Relaxed structures from a DFT study of N on O's site in HfO2 (P21/c)

They can include metastable forms and reference structures, such as a clean host or a free molecule. Learned potentials proposed many of the starting structures, and made any amorphous part.

A periodic cell (Hf48NO95, charge +5), relaxed in HSE06:
144
Lattice="-4.2489 10.3633 -5.2169 4.2489 10.3633 5.2169 11.0918 -5.1816 -5.2374" pbc="T T T"
Hf 7.429 5.383 -8.861
O 6.053 6.542 -7.901
O 6.621 3.879 -7.717
O 6.636 9.036 -7.736
O 8.488 6.13 -7.218
O 8.496 0.945 -7.111
O 8.49 11.224 -7.076
O 3.336 5.996 -7.015
Hf 5.027 4.949 -6.69
Hf 5.084 10.164 -6.74
Hf 7.299 2.408 -6.331
Hf 2.252 7.518 -6.322
Hf 7.288 7.572 -6.302
O 9.021 3.538 -6.119
O 9.014 -1.683 -6.027
O 3.869 3.444 -5.987
O 3.919 8.632 -6.039
O 8.999 8.655 -6.018
O -1.512 9.551 -5.849
O 5.754 1.276 -5.364
O 10.843 1.256 -5.355
O 10.873 6.45 -5.361
O 10.861 11.612 -5.374
O 0.749 11.676 -5.399
O 10.871 -3.855 -5.268
O 5.73 6.433 -5.316
O 0.608 6.451 -5.326
O 5.716 11.63 -5.341
O 1.08 9.026 -5.179
O 6.205 3.918 -5.118
O 6.215 9.101 -5.118
N -1.213 10.272 -4.689
O -1.94 11.473 -4.706
O 8.085 1.741 -4.491
O 8.089 6.841 -4.493
O 8.033 12.048 -4.471
O 2.93 6.877 -4.416
O 2.952 12.108 -4.405
Hf 4.653 2.781 -4.15
Hf 9.787 2.836 -4.167
Hf 9.682 13.146 -4.156
Hf 9.69 -2.345 -4.122
Hf -0.332 7.806 -4.082
Hf 4.661 7.974 -4.136
Hf 9.755 8.002 -4.148
Hf -0.336 13.192 -4.145
Hf 4.668 13.184 -4.124
Hf 6.929 0.249 -3.782
Hf 11.969 0.221 -3.691
Hf 1.82 5.352 -3.693
Hf 6.882 5.39 -3.709
Hf 12.009 5.409 -3.711
Hf 1.775 10.593 -3.72
Hf 6.852 10.57 -3.701
Hf 11.975 10.593 -3.739
Hf 6.863 15.753 -3.72
O -1.723 9.532 -3.624
O 8.604 -0.816 -3.438
O 3.471 4.261 -3.382
O 8.587 4.29 -3.417
O 3.434 9.469 -3.432
O 8.554 9.451 -3.388
O 3.457 14.696 -3.388
O 8.591 14.679 -3.416
O 5.313 1.305 -2.765
O 0.172 11.705 -2.763
O 10.421 11.723 -2.762
O 10.416 1.358 -2.743
O 0.234 6.488 -2.711
O 5.285 6.479 -2.713
O 10.457 6.539 -2.739
O 5.289 11.687 -2.718
O 5.31 16.89 -2.728
O 5.887 -1.354 -2.546
O 0.609 3.848 -2.501
O 5.789 3.833 -2.508
O 10.922 3.874 -2.532
O 0.564 9.029 -2.537
O 5.756 9.014 -2.521
O 10.917 9.074 -2.535
O 0.69 14.222 -2.521
O 5.776 14.205 -2.5
O 7.651 6.106 -1.857
O 7.603 0.879 -1.841
O 2.483 5.984 -1.769
O 12.796 6.111 -1.837
O 2.465 11.229 -1.836
O 7.616 11.269 -1.835
O 2.553 16.591 -1.828
Hf 4.562 -0.199 -1.572
Hf 9.357 4.994 -1.552
Hf 4.186 10.145 -1.565
Hf 4.221 15.351 -1.554
Hf -0.965 5.009 -1.529
Hf 4.238 4.969 -1.532
Hf -0.878 10.23 -1.49
Hf 9.324 10.17 -1.548
Hf -0.92 15.287 -1.546
Hf 6.535 2.431 -1.112
Hf 11.531 2.376 -1.125
Hf 1.189 2.568 -1.065
Hf 1.328 7.555 -1.069
Hf 6.45 7.555 -1.114
Hf 11.544 7.583 -1.117
Hf 6.416 12.724 -1.088
Hf 1.343 12.763 -1.086
Hf 1.196 17.911 -1.1
O 13.26 3.452 -0.856
O 3.029 3.275 -0.823
O 8.181 3.524 -0.776
O 3.02 8.634 -0.814
O 3.041 13.866 -0.787
O 8.093 8.754 -0.72
O 4.882 6.452 -0.115
O 9.968 6.478 -0.129
O 4.844 11.608 -0.106
O 0.246 3.918 0.112
O 10.491 3.939 0.09
O 5.334 3.964 0.104
O 0.252 9.127 0.096
O 5.322 9.094 0.063
O 10.465 9.124 0.076
O 0.232 14.294 0.093
O 5.358 14.29 0.114
O 0.151 19.478 0.119
O 2.122 17.374 0.719
O 2.059 6.892 0.803
O 7.196 6.929 0.774
O 12.271 6.917 0.791
O 2.105 12.092 0.791
O 7.185 12 0.865
Hf 3.785 13.193 1.049
Hf 3.76 7.963 1.065
Hf 8.911 7.991 1.06
Hf 5.981 10.458 1.392
Hf 6.031 5.454 1.523
O 2.56 4.162 1.774
O 2.662 9.534 1.802
O 2.615 14.721 1.775
O 7.682 9.497 2.054
O 4.417 6.5 2.501
O 4.784 11.636 2.627
O 4.938 9.004 2.702
Hf 3.34 10.137 3.694

A periodic cell (Hf48NO95, charge +6, net moment 1 μB), relaxed in HSE06:
144
Lattice="-4.2489 10.3633 -5.2169 4.2489 10.3633 5.2169 11.0918 -5.1816 -5.2374" pbc="T T T"
Hf 7.353 5.36 -8.796
O 6.035 6.545 -7.901
O 6.597 3.857 -7.695
O 6.641 9.008 -7.728
O 8.475 6.032 -7.21
O 8.532 0.938 -7.121
O 8.483 11.189 -7.07
O 3.318 6.055 -7.029
Hf 5.083 10.16 -6.751
Hf 4.969 4.953 -6.687
Hf 2.189 7.588 -6.353
Hf 7.313 2.368 -6.323
Hf 7.264 7.565 -6.282
O 9.017 3.53 -6.122
O 9.015 -1.691 -6.04
O 3.84 3.464 -5.988
O 8.987 8.59 -5.999
O 3.863 8.686 -6.012
O 5.753 1.254 -5.355
O 10.848 1.252 -5.365
O 10.957 -3.886 -5.285
O 0.616 6.42 -5.335
O 5.711 6.414 -5.315
O 10.856 6.45 -5.324
O 5.725 11.619 -5.349
O 10.826 11.565 -5.348
O 0.722 11.703 -5.349
O 0.815 9.053 -5.241
O 6.187 3.897 -5.123
O 6.201 9.069 -5.118
N -1.343 10.489 -4.85
O -1.948 11.549 -4.562
O 8.084 1.717 -4.496
O 8.039 12.034 -4.469
O 8.059 6.825 -4.412
O 2.9 6.901 -4.444
O 2.97 12.087 -4.427
Hf 9.728 -2.329 -4.16
Hf 4.638 2.765 -4.171
Hf 9.776 2.804 -4.166
Hf -0.322 7.709 -4.089
Hf 4.624 7.976 -4.133
Hf 9.753 7.992 -4.116
O -1.621 9.586 -4.054
Hf 9.679 13.128 -4.142
Hf 4.677 13.192 -4.128
Hf -0.286 13.275 -4.125
Hf 6.912 0.216 -3.755
Hf 11.972 0.185 -3.72
Hf 1.843 5.331 -3.713
Hf 6.838 5.323 -3.745
Hf 12.018 5.407 -3.698
Hf 1.768 10.61 -3.717
Hf 6.841 10.569 -3.706
Hf 11.978 10.564 -3.711
Hf 6.868 15.775 -3.723
O 8.602 -0.842 -3.435
O 3.487 4.241 -3.368
O 8.589 4.278 -3.395
O 3.372 9.441 -3.408
O 8.54 9.44 -3.389
O 3.45 14.671 -3.377
O 8.601 14.691 -3.421
O 5.327 1.339 -2.752
O 10.429 1.331 -2.758
O 0.125 11.695 -2.761
O 0.273 6.441 -2.698
O 5.349 6.502 -2.695
O 10.431 6.525 -2.722
O 5.271 11.695 -2.727
O 10.435 11.708 -2.749
O 5.3 16.907 -2.735
O 5.824 -1.275 -2.548
O 0.668 3.838 -2.531
O 10.94 3.838 -2.527
O 5.813 3.861 -2.492
O 0.456 9.02 -2.549
O 5.707 9.059 -2.514
O 10.913 9.068 -2.533
O 0.701 14.235 -2.508
O 5.78 14.217 -2.521
O 7.645 0.927 -1.865
O 2.546 0.954 -1.884
O 7.745 6.19 -1.885
O 2.433 11.238 -1.851
O 7.626 11.283 -1.881
O 2.55 16.607 -1.852
O 2.537 6.048 -1.819
O 12.74 6.066 -1.81
Hf 4.336 -0.039 -1.638
Hf 4.226 15.328 -1.56
Hf 9.471 4.932 -1.537
Hf -0.913 4.97 -1.525
Hf 4.233 4.978 -1.51
Hf 4.163 10.173 -1.533
Hf 9.308 10.167 -1.549
Hf -0.955 15.245 -1.528
Hf -0.851 10.234 -1.405
Hf 1.293 2.456 -1.201
Hf 11.563 2.337 -1.128
Hf 6.542 2.426 -1.108
Hf 1.335 7.538 -1.069
Hf 11.545 7.578 -1.099
Hf 6.358 7.668 -1.067
Hf 6.401 12.705 -1.105
Hf 1.337 12.778 -1.07
Hf 1.098 17.828 -1.136
O 13.293 3.416 -0.84
O 8.152 3.598 -0.765
O 2.998 8.67 -0.783
O 3.02 13.87 -0.804
O 3.029 3.433 -0.718
O 8.067 8.762 -0.726
O 10.002 6.436 -0.125
O 4.865 6.477 -0.1
O 4.842 11.614 -0.114
O 0.271 3.895 0.09
O 10.514 3.911 0.083
O 5.389 3.992 0.115
O 0.249 9.123 0.112
O 5.323 9.102 0.119
O 10.449 9.098 0.076
O 0.217 14.272 0.106
O 5.357 14.276 0.091
O 0.211 19.455 0.143
O 7.254 6.815 0.645
O 7.221 11.958 0.745
O 2.106 17.423 0.688
O 2.068 6.858 0.783
O 12.308 6.909 0.778
O 2.075 12.093 0.785
Hf 3.742 7.98 1.082
Hf 8.902 7.993 1.07
Hf 3.78 13.176 1.055
Hf 6.051 5.46 1.52
Hf 5.99 10.556 1.532
O 2.552 4.139 1.838
O 2.626 9.505 1.828
O 2.63 14.724 1.775
O 7.602 9.281 2.07
O 4.383 6.473 2.498
O 4.446 11.688 2.499
O 4.909 9.005 2.766
Hf 3.329 10.151 3.707

A periodic cell (Hf48NO95, charge +4, net moment 1 μB), relaxed in HSE06:
144
Lattice="-4.2489 10.3633 -5.2169 4.2489 10.3633 5.2169 11.0918 -5.1816 -5.2374" pbc="T T T"
Hf 7.442 5.361 -8.856
O 6.075 6.531 -7.933
O 6.619 3.871 -7.719
O 6.632 9.02 -7.734
O 8.481 6.062 -7.194
O 8.526 0.929 -7.115
O 8.479 11.215 -7.075
O 3.334 6.066 -7.034
Hf 5.081 10.155 -6.751
Hf 5.003 4.964 -6.702
Hf 7.312 2.382 -6.329
Hf 7.277 7.549 -6.305
Hf 2.183 7.582 -6.342
O 9.033 3.512 -6.147
O 9.007 -1.697 -6.04
O 3.853 3.483 -5.991
O 8.98 8.629 -6.006
O 3.855 8.688 -6.014
O 10.852 1.243 -5.359
O 5.756 1.261 -5.358
O 10.852 6.438 -5.35
O 5.727 11.62 -5.351
O 10.826 11.571 -5.356
O 10.926 -3.902 -5.306
O 0.591 6.438 -5.324
O 5.71 6.434 -5.333
O 0.735 11.702 -5.348
O 0.844 9.053 -5.212
O 6.199 3.914 -5.124
O 6.197 9.08 -5.124
N -1.386 10.417 -4.876
O -1.929 11.616 -4.575
O 8.081 1.72 -4.495
O 8.074 6.829 -4.498
O 8.039 12.037 -4.476
O 2.894 6.899 -4.443
O 2.976 12.076 -4.418
Hf 9.728 -2.341 -4.158
Hf 4.655 2.784 -4.167
Hf 9.776 2.815 -4.165
Hf -0.34 7.762 -4.056
Hf 4.632 7.975 -4.137
Hf 9.743 7.987 -4.137
Hf 9.679 13.141 -4.145
Hf -0.323 13.237 -4.132
Hf 4.677 13.185 -4.129
O -1.584 9.617 -3.826
Hf 6.904 0.22 -3.747
Hf 11.972 0.193 -3.717
Hf 1.825 5.339 -3.705
Hf 6.869 5.387 -3.704
Hf 11.994 5.398 -3.699
Hf 1.78 10.599 -3.707
Hf 6.848 10.563 -3.713
Hf 11.98 10.568 -3.714
Hf 6.858 15.772 -3.723
O 8.592 -0.855 -3.434
O 3.463 4.232 -3.372
O 8.579 4.282 -3.424
O 3.404 9.444 -3.404
O 8.543 9.43 -3.384
O 3.458 14.677 -3.385
O 8.583 14.677 -3.414
O 5.317 1.327 -2.751
O 10.422 1.341 -2.759
O 10.436 11.717 -2.754
O 0.251 6.449 -2.693
O 5.288 6.498 -2.728
O 10.432 6.537 -2.736
O 0.173 11.694 -2.748
O 5.292 11.684 -2.729
O 5.298 16.903 -2.723
O 5.806 -1.276 -2.529
O 0.661 3.827 -2.518
O 5.79 3.841 -2.501
O 10.901 3.86 -2.525
O 0.55 9.006 -2.517
O 5.744 9.03 -2.511
O 10.913 9.074 -2.529
O 0.686 14.224 -2.508
O 5.777 14.217 -2.511
O 7.64 0.915 -1.864
O 2.575 1.021 -1.936
O 7.647 6.114 -1.864
O 7.644 11.291 -1.892
O 2.525 6.043 -1.82
O 12.738 6.072 -1.821
O 2.471 11.233 -1.839
O 2.532 16.571 -1.826
Hf 4.305 -0.034 -1.593
Hf -0.911 4.958 -1.519
Hf 4.233 4.968 -1.516
Hf 9.345 4.991 -1.548
Hf 4.204 10.146 -1.528
Hf -0.857 10.226 -1.466
Hf 9.313 10.162 -1.541
Hf -0.954 15.257 -1.537
Hf 4.218 15.33 -1.547
Hf 1.307 2.421 -1.177
Hf 6.53 2.419 -1.108
Hf 11.535 2.367 -1.131
Hf 1.341 7.537 -1.063
Hf 6.441 7.567 -1.099
Hf 11.532 7.571 -1.103
Hf 6.421 12.71 -1.108
Hf 1.339 12.758 -1.08
Hf 1.107 17.833 -1.133
O 13.272 3.435 -0.835
O 8.173 3.523 -0.772
O 3.01 8.661 -0.787
O 3.023 13.86 -0.805
O 3.018 3.458 -0.717
O 8.083 8.766 -0.706
O 4.88 6.458 -0.113
O 9.975 6.457 -0.122
O 4.855 11.625 -0.119
O 0.26 3.889 0.101
O 10.493 3.929 0.092
O 5.381 3.97 0.116
O 0.241 9.117 0.109
O 5.329 9.108 0.117
O 10.458 9.106 0.087
O 0.219 14.272 0.106
O 5.353 14.283 0.096
O 0.202 19.444 0.124
O 7.219 6.876 0.744
O 7.242 11.952 0.715
O 2.103 17.422 0.689
O 2.083 6.856 0.784
O 12.301 6.897 0.77
O 2.069 12.087 0.787
Hf 3.769 7.988 1.068
Hf 8.89 8.006 1.096
Hf 3.779 13.167 1.058
Hf 6.043 5.449 1.516
Hf 6.003 10.563 1.518
O 2.545 4.148 1.837
O 2.612 9.492 1.821
O 2.627 14.718 1.775
O 7.59 9.29 2.103
O 4.39 6.479 2.492
O 4.448 11.676 2.491
O 4.908 9.007 2.761
Hf 3.321 10.148 3.693

A periodic cell (Hf48NO95, charge +4, net moment 1 μB), relaxed in HSE06:
144
Lattice="-4.2489 10.3633 -5.2169 4.2489 10.3633 5.2169 11.0918 -5.1816 -5.2374" pbc="T T T"
Hf 7.57 5.472 -8.965
O 6.127 6.533 -7.937
O 6.678 3.879 -7.763
O 6.648 9.03 -7.736
O 8.507 5.949 -7.153
O 8.502 0.916 -7.1
O 3.363 6.002 -7.018
O 8.46 11.21 -7.04
Hf 5.077 4.94 -6.733
Hf 5.088 10.158 -6.742
Hf 7.324 2.413 -6.351
Hf 2.251 7.514 -6.327
Hf 7.308 7.539 -6.329
O 9.075 3.48 -6.135
O 9.038 8.589 -6.076
O 9.008 -1.698 -6.037
O 3.897 3.43 -6.01
O 3.914 8.632 -6.04
N -1.677 9.528 -5.765
O 5.762 1.271 -5.36
O 10.847 1.252 -5.351
O 10.854 11.603 -5.366
O 10.781 -3.912 -5.332
O 0.604 6.429 -5.323
O 5.736 6.429 -5.34
O 10.892 6.461 -5.306
O 0.663 11.603 -5.343
O 5.714 11.614 -5.33
O 1.001 9.03 -5.213
O 6.227 3.919 -5.141
O 6.23 9.083 -5.13
O 8.082 1.748 -4.479
O 8.085 6.852 -4.493
O 2.906 6.898 -4.412
O -1.588 9.663 -4.448
O 2.926 12.096 -4.398
O 8.03 12.07 -4.438
O -2.31 12.226 -4.312
Hf 4.665 2.792 -4.165
Hf 9.789 2.819 -4.161
Hf 9.715 -2.355 -4.137
Hf -0.337 7.784 -4.109
Hf 4.655 7.972 -4.141
Hf 9.758 8.002 -4.14
Hf -0.486 13.156 -4.131
Hf 4.661 13.171 -4.124
Hf 9.717 13.164 -4.15
Hf 6.943 0.24 -3.778
Hf 11.968 0.219 -3.695
Hf 1.818 5.333 -3.675
Hf 6.881 5.388 -3.718
Hf 12.015 5.416 -3.685
Hf 1.743 10.597 -3.704
Hf 6.857 10.569 -3.705
Hf 11.987 10.579 -3.721
Hf 6.869 15.749 -3.713
O 8.621 -0.82 -3.446
O 3.511 4.303 -3.424
O 8.603 4.305 -3.441
O 3.41 9.464 -3.431
O 8.57 9.471 -3.415
O 3.457 14.679 -3.393
O 8.594 14.675 -3.421
O 5.322 1.314 -2.754
O 10.426 11.719 -2.756
O 10.406 1.355 -2.733
O 0.243 6.495 -2.7
O 5.297 6.488 -2.728
O 10.433 6.545 -2.726
O 0.141 11.687 -2.726
O 5.284 11.685 -2.716
O 5.313 16.876 -2.72
O 5.894 -1.358 -2.559
O 0.444 9.044 -2.567
O 5.806 3.823 -2.519
O 0.649 3.851 -2.481
O 10.916 3.867 -2.518
O 5.748 9.017 -2.523
O 10.919 9.07 -2.531
O 0.678 14.207 -2.501
O 5.778 14.194 -2.496
O 7.64 6.083 -1.856
O 7.589 0.864 -1.824
O 2.492 5.987 -1.758
O 12.75 6.075 -1.814
O 2.446 11.214 -1.821
O 7.605 11.24 -1.817
O 2.54 16.551 -1.819
Hf 4.539 -0.174 -1.629
Hf 9.347 4.98 -1.551
Hf 4.191 10.147 -1.558
Hf 4.218 15.327 -1.55
Hf 4.242 4.947 -1.528
Hf -0.926 4.975 -1.526
Hf 9.33 10.168 -1.544
Hf -0.925 15.297 -1.546
Hf -0.837 10.25 -1.394
O 2.387 0.318 -1.21
Hf 6.491 2.42 -1.076
Hf 11.532 2.374 -1.106
Hf 1.324 7.544 -1.066
Hf 6.446 7.545 -1.113
Hf 11.538 7.579 -1.104
Hf 6.424 12.719 -1.08
Hf 1.355 12.782 -1.072
Hf 1.175 17.87 -1.13
Hf 1.25 2.476 -0.987
O 3.09 3.283 -0.906
O 13.262 3.438 -0.852
O 8.166 3.49 -0.791
O 3.021 8.631 -0.828
O 8.118 8.705 -0.76
O 3.062 13.839 -0.792
O 4.872 6.443 -0.119
O 9.975 6.45 -0.125
O 4.865 11.598 -0.103
O 0.231 3.924 0.095
O 5.329 3.934 0.101
O 10.472 3.927 0.101
O 0.271 9.129 0.117
O 5.335 9.102 0.082
O 10.463 9.119 0.075
O 0.234 14.292 0.11
O 5.373 14.276 0.12
O 0.165 19.48 0.095
O 2.103 17.397 0.731
O 2.031 6.932 0.81
O 7.191 6.889 0.767
O 12.266 6.926 0.807
O 2.106 12.105 0.82
O 7.193 12.004 0.896
Hf 3.759 7.965 1.056
Hf 8.907 7.963 1.05
Hf 3.819 13.168 1.097
Hf 6.003 5.404 1.508
Hf 5.978 10.469 1.456
O 2.638 4.357 1.745
O 2.654 9.532 1.789
O 2.637 14.722 1.77
O 7.704 9.425 1.992
O 4.412 6.495 2.494
O 4.658 11.676 2.562
O 4.92 8.985 2.694
Hf 3.327 10.135 3.689

A periodic cell (Hf48NO95, charge +3), relaxed in HSE06:
144
Lattice="-4.2489 10.3633 -5.2169 4.2489 10.3633 5.2169 11.0918 -5.1816 -5.2374" pbc="T T T"
Hf 7.588 5.305 -8.947
O 6.136 6.506 -7.972
O 6.639 3.857 -7.737
O 6.638 9.015 -7.73
O 8.495 6.049 -7.156
O 8.527 0.919 -7.112
O 8.482 11.214 -7.073
O 3.357 6.083 -7.046
Hf 5.086 10.145 -6.751
Hf 5.047 4.971 -6.738
Hf 7.318 2.385 -6.334
Hf 7.293 7.523 -6.333
Hf 2.184 7.58 -6.337
O 9.054 3.488 -6.142
O 9.018 -1.71 -6.038
O 3.875 3.493 -5.997
O 8.988 8.625 -6.007
O 3.853 8.693 -6.007
O 10.862 1.233 -5.353
O 5.761 1.26 -5.352
O 10.857 6.431 -5.351
O 5.721 11.617 -5.35
O 10.831 11.553 -5.356
O 10.938 -3.936 -5.34
O 5.719 6.436 -5.35
O 0.587 6.456 -5.316
O 0.73 11.692 -5.329
O 0.845 9.068 -5.191
O 6.216 3.917 -5.131
O 6.2 9.081 -5.124
N -1.689 10.381 -4.943
O 8.083 1.713 -4.489
O 8.072 6.835 -4.491
O -1.883 11.752 -4.537
O 8.038 12.018 -4.486
O 2.903 6.9 -4.445
O 2.978 12.074 -4.417
Hf 4.663 2.79 -4.168
Hf 9.777 2.812 -4.168
Hf 9.754 -2.374 -4.148
Hf 4.642 7.977 -4.141
Hf 9.746 7.981 -4.138
Hf 9.674 13.138 -4.134
Hf -0.326 13.225 -4.131
Hf 4.676 13.183 -4.127
Hf -0.349 7.814 -4.031
Hf 6.905 0.215 -3.73
Hf 11.98 0.19 -3.714
Hf 1.819 5.353 -3.7
Hf 6.875 5.389 -3.71
Hf 11.992 5.395 -3.704
O -1.502 9.651 -3.692
Hf 1.782 10.595 -3.695
Hf 6.853 10.557 -3.715
Hf 11.986 10.567 -3.713
Hf 6.858 15.772 -3.717
O 8.591 -0.883 -3.427
O 3.466 4.241 -3.379
O 8.582 4.283 -3.424
O 8.548 9.424 -3.376
O 3.425 9.451 -3.403
O 3.463 14.68 -3.381
O 8.561 14.655 -3.406
O 10.423 1.334 -2.759
O 10.436 11.704 -2.751
O 5.312 1.327 -2.734
O 0.244 6.463 -2.689
O 5.3 6.502 -2.735
O 10.431 6.534 -2.734
O 0.222 11.712 -2.72
O 5.306 11.687 -2.729
O 5.302 16.903 -2.717
O 5.792 -1.274 -2.509
O 0.665 3.833 -2.506
O 5.796 3.841 -2.507
O 10.897 3.857 -2.524
O 0.62 9.002 -2.493
O 5.758 9.028 -2.505
O 10.919 9.07 -2.521
O 0.694 14.234 -2.498
O 5.777 14.223 -2.503
O 2.593 1.067 -1.959
O 7.647 0.913 -1.861
O 7.651 6.113 -1.86
O 7.656 11.293 -1.894
O 2.534 6.054 -1.825
O 12.736 6.069 -1.827
O 2.501 11.238 -1.831
O 2.533 16.568 -1.822
Hf 4.265 -0.026 -1.547
Hf -0.906 4.952 -1.514
Hf 4.239 4.968 -1.52
Hf 9.347 4.988 -1.544
Hf 4.217 10.147 -1.524
Hf -0.857 10.222 -1.496
Hf 9.322 10.161 -1.536
Hf -0.948 15.253 -1.534
Hf 4.218 15.338 -1.534
Hf 1.322 2.415 -1.15
Hf 6.522 2.412 -1.104
Hf 11.531 2.36 -1.13
Hf 1.349 7.539 -1.057
Hf 6.449 7.566 -1.094
Hf 11.54 7.566 -1.097
Hf 6.441 12.72 -1.11
Hf 1.344 12.754 -1.076
Hf 1.107 17.836 -1.124
O 13.24 3.443 -0.833
O 8.171 3.518 -0.775
O 3.027 8.658 -0.784
O 3.031 13.862 -0.799
O 3.027 3.492 -0.722
O 8.086 8.77 -0.694
O 4.888 6.457 -0.114
O 9.976 6.457 -0.117
O 4.871 11.632 -0.121
O 0.262 3.879 0.114
O 10.486 3.927 0.097
O 5.395 3.966 0.112
O 0.249 9.11 0.115
O 5.34 9.112 0.124
O 10.46 9.102 0.1
O 0.226 14.263 0.115
O 5.36 14.291 0.103
O 0.139 19.377 0.122
O 7.256 11.956 0.705
O 2.103 17.434 0.692
O 2.093 6.855 0.791
O 7.222 6.877 0.753
O 12.313 6.88 0.763
O 2.079 12.083 0.791
Hf 3.776 7.991 1.072
Hf 8.887 8.016 1.113
Hf 3.788 13.167 1.066
Hf 6.043 5.442 1.52
Hf 6.007 10.576 1.52
O 2.555 4.159 1.84
O 2.613 9.488 1.818
O 2.632 14.716 1.777
O 7.58 9.293 2.12
O 4.395 6.485 2.493
O 4.454 11.677 2.486
O 4.909 9.013 2.768
Hf 3.318 10.14 3.699

A periodic cell (Hf48NO95, charge +2, net moment 1 μB), relaxed in HSE06:
144
Lattice="-4.2489 10.3633 -5.2169 4.2489 10.3633 5.2169 11.0918 -5.1816 -5.2374" pbc="T T T"
Hf 7.622 5.438 -9.013
O 6.165 6.521 -7.968
O 6.675 3.864 -7.756
O 6.649 9.022 -7.732
O 8.529 5.956 -7.177
O 8.502 0.885 -7.06
O 3.377 6.049 -7.039
O 8.464 11.218 -7.038
Hf 5.08 4.952 -6.75
Hf 5.09 10.151 -6.751
Hf 7.322 2.391 -6.34
Hf 7.319 7.526 -6.345
Hf 2.226 7.56 -6.335
O 9.064 3.475 -6.126
O 9.032 8.601 -6.059
O 9.004 -1.71 -6.032
O 3.9 3.466 -6.019
O 3.905 8.655 -6.027
N -1.552 9.105 -5.688
O 10.828 -3.918 -5.358
O 5.754 1.261 -5.351
O 10.853 1.26 -5.353
O 5.744 6.432 -5.357
O 0.614 6.447 -5.336
O 10.872 6.453 -5.313
O 0.646 11.638 -5.326
O 5.716 11.61 -5.337
O 10.851 11.61 -5.34
O 6.227 3.917 -5.134
O 1.048 9.063 -5.147
O 6.232 9.077 -5.129
O 8.064 1.735 -4.46
O 8.09 6.839 -4.505
O 2.923 6.889 -4.435
O -1.594 9.533 -4.387
O -2.221 12.118 -4.413
O 2.935 12.073 -4.414
O 8.03 12.061 -4.442
Hf 9.745 -2.354 -4.152
Hf 4.67 2.789 -4.16
Hf 9.773 2.806 -4.157
Hf -0.326 7.791 -4.1
Hf 4.649 7.982 -4.141
Hf 9.754 7.999 -4.136
Hf -0.476 13.177 -4.133
Hf 4.652 13.173 -4.131
Hf 9.717 13.158 -4.14
Hf 6.895 0.227 -3.725
Hf 11.976 0.209 -3.709
Hf 1.824 5.339 -3.686
Hf 6.876 5.393 -3.717
Hf 11.999 5.41 -3.681
Hf 1.744 10.588 -3.708
Hf 6.854 10.568 -3.71
Hf 11.993 10.57 -3.699
Hf 6.869 15.76 -3.712
O 8.595 -0.855 -3.428
O 3.497 4.276 -3.401
O 8.592 4.302 -3.438
O 3.42 9.456 -3.407
O 8.563 9.461 -3.411
O 3.452 14.667 -3.386
O 8.582 14.668 -3.417
O 5.314 1.335 -2.739
O 10.412 1.341 -2.744
O 0.248 6.466 -2.697
O 5.308 6.511 -2.739
O 10.417 6.536 -2.729
O 0.156 11.678 -2.715
O 5.289 11.69 -2.726
O 10.426 11.706 -2.739
O 5.315 16.884 -2.723
O 5.808 -1.318 -2.516
O 0.68 3.837 -2.499
O 5.807 3.846 -2.509
O 10.892 3.855 -2.511
O 0.471 9.02 -2.528
O 5.756 9.032 -2.511
O 10.9 9.052 -2.51
O 0.673 14.211 -2.492
O 5.777 14.209 -2.506
O 7.638 6.095 -1.86
O 2.547 0.921 -1.833
O 7.62 0.886 -1.828
O 2.529 6.051 -1.805
O 12.72 6.062 -1.812
O 2.463 11.224 -1.819
O 7.622 11.253 -1.849
O 2.545 16.543 -1.816
Hf 4.302 -0.143 -1.548
Hf -0.898 4.946 -1.511
Hf 4.25 4.966 -1.515
Hf 9.333 4.976 -1.543
Hf 4.205 10.152 -1.528
Hf 9.327 10.161 -1.534
Hf -0.918 15.312 -1.53
Hf 4.218 15.328 -1.546
Hf -0.832 10.233 -1.399
Hf 1.341 2.388 -1.091
Hf 6.467 2.398 -1.089
Hf 11.532 2.371 -1.107
Hf 1.339 7.539 -1.06
Hf 6.443 7.563 -1.097
Hf 11.533 7.568 -1.092
Hf 6.437 12.724 -1.097
Hf 1.346 12.769 -1.078
Hf 1.216 17.897 -1.076
O 13.239 3.445 -0.832
O 3.051 3.472 -0.797
O 8.151 3.491 -0.791
O 3.014 8.66 -0.798
O 8.121 8.704 -0.76
O 3.038 13.852 -0.796
O 9.979 6.44 -0.122
O 4.877 6.453 -0.115
O 4.868 11.626 -0.117
O 0.228 3.928 0.108
O 5.357 3.94 0.115
O 10.464 3.921 0.103
O 0.256 9.124 0.132
O 5.339 9.111 0.111
O 10.456 9.109 0.101
O 0.229 14.288 0.123
O 5.363 14.292 0.104
O 0.137 19.471 0.111
O 2.065 6.897 0.796
O 7.205 6.865 0.756
O 12.289 6.907 0.792
O 7.217 12.02 0.77
O 2.081 12.092 0.804
O 2.111 17.295 0.792
Hf 3.783 7.99 1.08
Hf 8.895 7.985 1.083
Hf 3.8 13.163 1.088
Hf 6.005 5.416 1.52
Hf 6.009 10.567 1.537
O 2.607 4.313 1.806
O 2.605 9.491 1.811
O 2.623 14.68 1.808
O 7.654 9.364 1.963
O 4.419 6.5 2.495
O 4.455 11.681 2.497
O 4.899 9.011 2.729
Hf 3.321 10.137 3.688
